Relaxed surfaces of AlFe5B4 (Pmmm)

Miller indices refer to the conventional cell with roughly a = 2.9 Å, b = 10.6 Å, c = 2.9 Å. A slab's termination, or an adsorbate's site, needn't be the most stable one. Unless it was free, the lattice is the bulk crystal's, which may come from another functional.

A (111) slab with Al2B2Fe2 beyond the crystal's formula (Al7B22Fe27, net moment 49.5 μB), relaxed in r2SCAN:
56
Lattice="4.0804 0 0 2.0164 11.0188 0 0 0 26.1688" pbc="T T F"
Al 2.043 10.977 7.234
Fe 2.108 1.624 7.448
B 4.065 2.176 7.542
B 1.06 3.076 8.501
B 4.026 8.452 8.649
Fe 3.124 3.625 8.845
Fe 2.086 9.05 8.925
Al 4.106 10.602 9.014
Fe 1.074 5.126 9.131
B 5.154 7.302 9.228
Fe 3.123 6.656 9.356
Fe 4.136 1.195 9.462
B 2.065 1.864 9.484
B 2.052 8.037 10.634
B 3.105 2.605 10.693
Fe 1.069 3.266 10.799
Fe 4.107 8.679 10.79
Fe 3.108 4.762 11.06
Al 2.065 10.262 11.11
Fe 5.133 6.261 11.323
Fe 2.089 0.849 11.396
B 4.128 1.451 11.53
B 3.092 6.906 11.48
B 1.085 2.236 12.699
B 4.119 7.68 12.668
Fe 3.125 2.895 12.822
Fe 2.083 8.292 12.772
Fe 1.08 4.376 13.084
Al 4.128 9.886 13.084
Fe 3.114 5.858 13.347
Fe 4.157 0.46 13.397
B 2.121 1.073 13.501
B 5.155 6.517 13.47
B 2.112 7.301 14.639
B 3.148 1.846 14.689
Fe 1.106 2.492 14.846
Fe 4.151 7.904 14.773
Fe 3.132 3.991 15.109
Al 2.11 9.509 15.059
Fe 2.132 0.074 15.378
Fe 1.091 5.487 15.37
B 4.188 0.716 15.535
B 3.135 6.147 15.476
B 4.175 6.889 16.685
Fe 2.104 7.557 16.706
Fe 3.116 2.096 16.813
B 1.086 1.45 16.941
Fe 1.085 3.627 17.037
Al 4.15 9.169 17.154
Fe 2.09 10.721 17.244
Fe 3.116 5.127 17.323
B 2.213 0.3 17.52
B 1.1 5.676 17.668
B 2.175 6.576 18.627
Fe 4.132 7.128 18.721
Al 2.133 8.794 18.935

A (111) slab with AlB2Fe3 beyond the crystal's formula (Al6B22Fe28, net moment 51.5 μB), relaxed in r2SCAN:
56
Lattice="4.0804 0 0 2.0164 11.0188 0 0 0 24.9771" pbc="T T F"
B 1.001 3.027 7.141
Fe 3.08 3.67 7.304
Fe 1.049 5.104 7.549
Al 4.109 10.62 7.615
B 2.106 1.824 7.669
Fe 3.089 6.523 7.804
Fe 4.147 1.318 7.919
B 5.074 7.192 7.861
B 2.083 8.058 8.858
B 3.069 2.598 9.084
Fe 4.135 8.602 9.11
Fe 1.068 3.289 9.287
Al 2.077 10.216 9.399
Fe 3.106 4.74 9.536
Fe 2.088 0.85 9.791
Fe 5.137 6.228 9.786
B 4.13 1.443 9.922
B 3.079 6.925 9.865
B 4.129 7.693 11.039
B 1.068 2.213 11.12
Fe 3.112 2.869 11.225
Fe 2.092 8.304 11.151
Fe 1.081 4.378 11.515
Al 4.131 9.877 11.467
Fe 4.147 0.432 11.79
Fe 3.122 5.886 11.762
B 2.103 1.04 11.922
B 5.157 6.556 11.888
B 3.147 1.819 13.089
B 2.121 7.334 13.055
Fe 1.101 2.489 13.215
Fe 4.156 7.943 13.187
Fe 3.143 3.997 13.462
Al 2.109 9.517 13.511
Fe 2.131 0.071 13.826
Fe 1.112 5.506 13.753
B 4.174 0.681 13.938
B 3.155 6.162 13.857
B 1.144 1.45 15.112
B 4.174 6.932 15.055
Fe 3.167 2.146 15.191
Fe 2.135 7.524 15.186
Fe 1.117 3.635 15.441
Al 4.163 9.178 15.578
Fe 3.155 5.086 15.69
B 1.154 5.777 15.893
Fe 2.105 10.792 15.867
B 2.141 0.317 16.119
B 3.23 1.183 17.117
Fe 4.156 7.056 17.058
Fe 1.135 1.852 17.173
B 2.118 6.551 17.308
Fe 3.174 3.271 17.428
Al 2.131 8.773 17.362
Fe 1.143 4.705 17.674
B 3.222 5.348 17.836
